Relaxed surfaces of Ac5C2Br9 (P-1)

Miller indices refer to the conventional cell with roughly a = 9.3 Å, b = 9.4 Å, c = 12.9 Å, alpha = 84.7°, beta = 85.6°, gamma = 61.3°. A slab's termination, or an adsorbate's site, needn't be the most stable one. Unless it was free, the lattice is the bulk crystal's, which may come from another functional.

A (1-10) slab (30 Ac, 54 Br and 12 C atoms), relaxed in r2SCAN with the first 53 atoms held:
96
Lattice="12.9318 0 0 -1.6031 16.024 0 0 0 32.8381" pbc="T T F"
Ac 8.37 13.214 12.524
Br 1.77 12.33 12.675
Br 2.54 8.719 12.774
Br 5.265 13.505 12.759
Ac 8.958 8.945 13.35
Br 11.959 2.26 13.394
Br 11.372 13.899 13.431
Br 5.999 7.667 13.53
Br 9.367 5.585 13.945
Ac 2.966 5.705 13.913
Br 5.956 4.047 14.032
Br 2.546 2.508 14.119
Ac 8.946 2.388 14.15
Br 5.914 0.426 14.534
Br 11.87 10.218 14.632
Br -0.046 5.834 14.669
Ac 1.352 15.172 14.714
Br 5.044 10.612 15.304
Br 7.77 15.399 15.289
Br 8.54 11.787 15.389
Ac 1.939 10.904 15.54
Ac 4.965 13.634 15.939
C 2.522 13.356 16.173
Ac 12.459 3.176 16.321
C 1.042 13.209 16.347
Br 12.787 0.054 16.419
Br 2.583 7.861 16.391
Br 8.456 8.271 16.447
C 9.997 2.923 16.491
Ac 11.511 12.956 16.517
C 8.517 2.776 16.665
Ac 6.074 2.499 16.899
Ac 9.1 5.229 17.298
Br 2.499 4.345 17.449
Br 3.269 0.734 17.549
Br 5.994 5.52 17.534
Ac 9.687 0.96 18.124
Br 12.101 5.914 18.206
Br 11.085 10.299 18.169
Br 5.125 15.706 18.304
Br 8.493 13.624 18.719
Ac 2.092 13.744 18.688
Br 5.082 12.086 18.806
Ac 8.072 10.427 18.925
Br 1.672 10.547 18.894
Br 5.04 8.465 19.308
Br 12.599 2.233 19.407
Br -0.92 13.873 19.444
Ac 2.081 7.187 19.489
Br 5.773 2.627 20.079
Br 8.499 7.414 20.064
Br 9.269 3.802 20.163
Ac 2.668 2.919 20.315
Br 2.876 4.923 7.959
Br 11.345 11.083 8.623
Br 7.363 13.055 9.345
Ac 8.467 10.293 9.497
Br 5.278 8.579 9.606
Br -0.17 2.832 9.651
Ac 2.389 7.105 9.996
Br 5.915 2.774 10.073
Br 8.709 7.231 10.531
Ac 2.814 2.949 10.609
Br -0.605 8.006 10.827
Ac 5.871 5.529 11.217
C 3.469 5.352 11.448
Br 1.288 15.963 11.505
C 1.974 5.233 11.584
Ac 11.783 11.246 11.643
Br 9.345 0.224 11.73
Ac -0.44 4.948 11.791
C 9.343 10.899 11.763
C 7.851 10.699 11.924
Ac 5.42 10.486 12.203
Ac 5.626 5.628 20.844
C 3.186 5.406 20.933
C 1.694 5.266 21.026
Ac 11.515 11.21 21.053
Br 1.836 15.826 21.053
C 9.109 10.941 21.218
Br 9.713 0.16 21.271
Ac 12.285 4.784 21.371
C 7.623 10.805 21.382
Br 11.71 8.163 21.683
Ac 5.222 10.567 21.675
Br 2.384 8.79 22.326
Ac 8.261 13.183 22.27
Ac 8.766 9.041 22.814
Br 5.167 13.329 22.828
Br 1.293 2.678 23.117
Br 11.271 13.37 23.139
Br 5.881 7.926 23.258
Ac 2.564 5.66 23.384
Br 5.362 4.353 23.677
Br -0.433 5.762 24.295
Br 8.379 11.243 24.862

A (1-10) slab (50 Ac, 90 Br and 20 C atoms), relaxed in r2SCAN with the first 53 atoms held:
160
Lattice="12.9318 0 0 -1.6031 16.024 0 0 0 42.3873" pbc="T T F"
Ac 9.1 5.229 17.298
Br 2.499 4.345 17.449
Br 3.269 0.734 17.549
Br 5.994 5.52 17.534
Ac 9.687 0.96 18.124
Br 12.101 5.914 18.206
Br 11.085 10.299 18.169
Br 5.125 15.706 18.304
Br 8.493 13.624 18.719
Ac 2.092 13.744 18.688
Br 5.082 12.086 18.806
Ac 8.072 10.427 18.925
Br 1.672 10.547 18.894
Br 5.04 8.465 19.308
Br 12.599 2.233 19.407
Br -0.92 13.873 19.444
Ac 2.081 7.187 19.489
Br 5.773 2.627 20.079
Br 8.499 7.414 20.064
Br 9.269 3.802 20.163
Ac 2.668 2.919 20.315
Ac 5.694 5.649 20.714
C 3.251 5.371 20.948
C 1.771 5.224 21.121
Ac 11.585 11.215 21.096
Br 9.185 0.286 21.222
Br 11.913 8.093 21.194
Br 1.709 15.9 21.165
Ac 12.24 4.971 21.292
C 9.123 10.962 21.266
C 7.643 10.815 21.439
Ac 5.2 10.538 21.674
Ac 8.226 13.268 22.073
Br 1.625 12.384 22.224
Br 2.395 8.773 22.323
Br 5.12 13.559 22.308
Br 11.814 2.314 22.943
Ac 8.813 8.999 22.899
Br 11.227 13.954 22.98
Br 5.854 7.721 23.079
Br 9.222 5.639 23.494
Ac 2.821 5.759 23.462
Br 5.811 4.101 23.581
Ac 8.802 2.442 23.7
Br 2.401 2.562 23.668
Br 5.769 0.48 24.083
Br -0.191 5.888 24.219
Br 11.725 10.272 24.181
Ac 1.207 15.226 24.263
Br 7.625 15.453 24.839
Br 4.899 10.666 24.854
Br 8.395 11.841 24.938
Ac 1.794 10.958 25.089
Br 2.926 4.906 8.047
Br 11.112 11.325 8.572
Br 5.845 11.915 9.169
Br 5.401 8.25 9.597
Ac 8.373 10.242 9.554
Br -0.254 3.141 9.669
Ac 2.469 7.143 10.042
Br 5.826 2.722 10.157
Br 8.818 7.323 10.61
Br -0.51 8.166 10.614
Ac 2.733 3.052 10.69
Ac 5.888 5.508 11.259
Br 2.774 0.012 11.551
C 3.489 5.399 11.574
Ac 11.699 11.315 11.593
Br 9.423 0.134 11.702
C 1.999 5.342 11.719
C 9.279 10.993 11.812
Ac -0.442 5.221 11.862
Ac 5.37 10.535 12.011
C 7.808 10.774 11.964
Br 2.583 8.852 12.726
Br 1.673 12.369 12.669
Ac 8.268 13.268 12.743
Br 5.179 13.506 12.737
Br 11.966 2.467 13.305
Br 11.297 13.912 13.332
Br 6.002 7.713 13.502
Ac 8.911 9.018 13.48
Br 9.407 5.512 13.718
Br 6.022 4.032 14.034
Ac 3.045 5.736 14.073
Ac 8.979 2.271 14.162
Br 2.535 2.627 14.197
Br 5.897 0.438 14.502
Br 11.896 10.007 14.465
Ac 1.31 15.233 14.659
Br -0.013 6.005 14.777
Br 5.032 10.665 15.214
Br 7.775 15.318 15.355
Ac 1.921 10.933 15.514
Br 8.588 11.708 15.455
Ac 4.905 13.654 15.943
C 2.476 13.381 16.141
Br 12.842 0.075 16.267
Ac 12.47 3.208 16.31
C 1.01 13.243 16.318
Br 2.692 7.937 16.387
C 10.005 2.919 16.472
Br 8.429 8.214 16.457
C 8.524 2.763 16.647
Ac 11.506 12.993 16.558
Ac 6.077 2.488 16.919
Ac 4.829 13.697 25.516
C 2.385 13.407 25.713
Br 12.737 0.098 25.851
Ac 12.303 3.216 25.908
Br 2.398 7.959 25.945
C 0.907 13.256 25.888
Br 8.273 8.273 25.959
C 9.852 2.935 26.058
Ac 11.364 13.025 26.109
C 8.384 2.799 26.223
Ac 5.945 2.551 26.475
Br 2.344 4.417 26.92
Ac 8.948 5.239 26.929
Br 3.139 0.831 27.022
Br 5.849 5.55 27.137
Br 10.952 10.248 27.586
Ac 9.536 0.99 27.792
Br 11.929 5.94 27.854
Br 4.986 15.761 27.89
Br 8.43 13.602 28.06
Ac 1.961 13.91 28.238
Ac 7.895 10.492 28.359
Br 4.922 12.182 28.412
Br 1.508 10.733 28.753
Br 12.49 2.118 28.935
Br 4.869 8.496 28.89
Ac 1.912 7.223 29.046
Br -1.041 13.901 29.027
Br 5.67 2.711 29.634
Br 8.302 7.324 29.566
Br 9.198 3.737 29.71
Ac 2.557 2.844 29.798
C 3.027 5.372 30.441
Ac 5.45 5.674 30.406
C 1.554 5.22 30.522
Ac 11.418 11.14 30.479
Br 1.753 15.892 30.644
C 8.986 10.912 30.663
Br 9.637 0.045 30.846
Ac 12.163 4.711 30.893
C 7.502 10.789 30.857
Br 11.605 8.099 31.127
Ac 5.104 10.586 31.23
Br 2.268 8.709 31.931
Ac 8.213 13.086 31.881
Ac 8.664 8.982 32.243
Br 5.147 13.286 32.53
Br 1.175 2.612 32.609
Br 11.246 13.204 32.678
Br 5.781 7.957 32.812
Ac 2.399 5.596 32.907
Br 5.223 4.379 33.236
Br 12.329 5.703 33.806
Br 8.352 11.113 34.383

A (010) slab (20 Ac, 36 Br and 8 C atoms), relaxed in r2SCAN with the first 36 atoms held:
64
Lattice="9.3321 0 0 -1.0103 12.8923 0 0 0 34.2981" pbc="T T F"
Ac 6.952 8.787 12.288
Br 8.665 5.922 13.037
Br 3.494 12.369 13.037
Ac 1.046 3.057 13.787
Br 0.427 9.429 13.752
Br 4.241 2.88 14.355
Br 1.005 0.032 14.502
Br 2.684 6.228 14.465
C 6.031 8.285 14.645
C 6.129 9.776 14.572
Ac 6.241 12.255 14.555
Ac 5.864 5.821 14.704
Ac 3.638 9.27 14.966
Br 7.442 2.359 16.124
Ac 7.76 9.004 16.447
Br 3.844 12.207 16.72
Br 8.131 5.919 16.799
Br 1.654 2.72 17.02
Br 1.516 8.601 17.278
Br 4.371 5.402 17.499
Br 7.648 12.006 17.578
Ac 4.742 2.317 17.851
Br 5.06 8.962 18.175
Ac 8.863 2.051 19.333
Ac 6.638 5.5 19.594
C 6.373 1.545 19.726
C 6.471 3.036 19.653
Ac 5.251 11.958 19.743
Br 0.485 5.093 19.833
Br 2.165 11.289 19.797
Br 8.261 8.441 19.943
Br 2.742 1.892 20.546
Ac 2.124 8.264 20.512
Br 3.837 5.399 21.261
Br 7.998 11.845 21.261
Ac 5.55 2.534 22.01
Br 3.201 4.22 8.54
Br 1.173 0.016 8.578
Br 6.699 2.313 8.9
Br -0.198 6.046 9.332
Ac 0.443 2.908 9.554
Ac 4.486 2.736 11.117
Ac 2.175 5.971 11.25
C 1.97 2.123 11.529
C 2.005 3.596 11.534
Br 5.386 5.732 11.498
Br 7.073 11.738 11.456
Ac 0.796 12.609 11.548
Br 3.78 8.984 11.671
Br 7.604 2.331 12.461
Br 4.897 8.99 21.837
Br 8.722 2.337 22.627
Ac 1.363 11.604 22.75
Br 7.115 5.589 22.8
C 1.165 7.725 22.764
C 1.199 9.198 22.769
Br 4.418 12.475 22.842
Ac 0.995 5.35 23.048
Ac 8.015 8.585 23.181
Ac 2.727 8.413 24.744
Br 3.368 5.275 24.966
Br 5.802 9.009 25.398
Br 1.997 11.305 25.72
Br -0.032 7.101 25.759
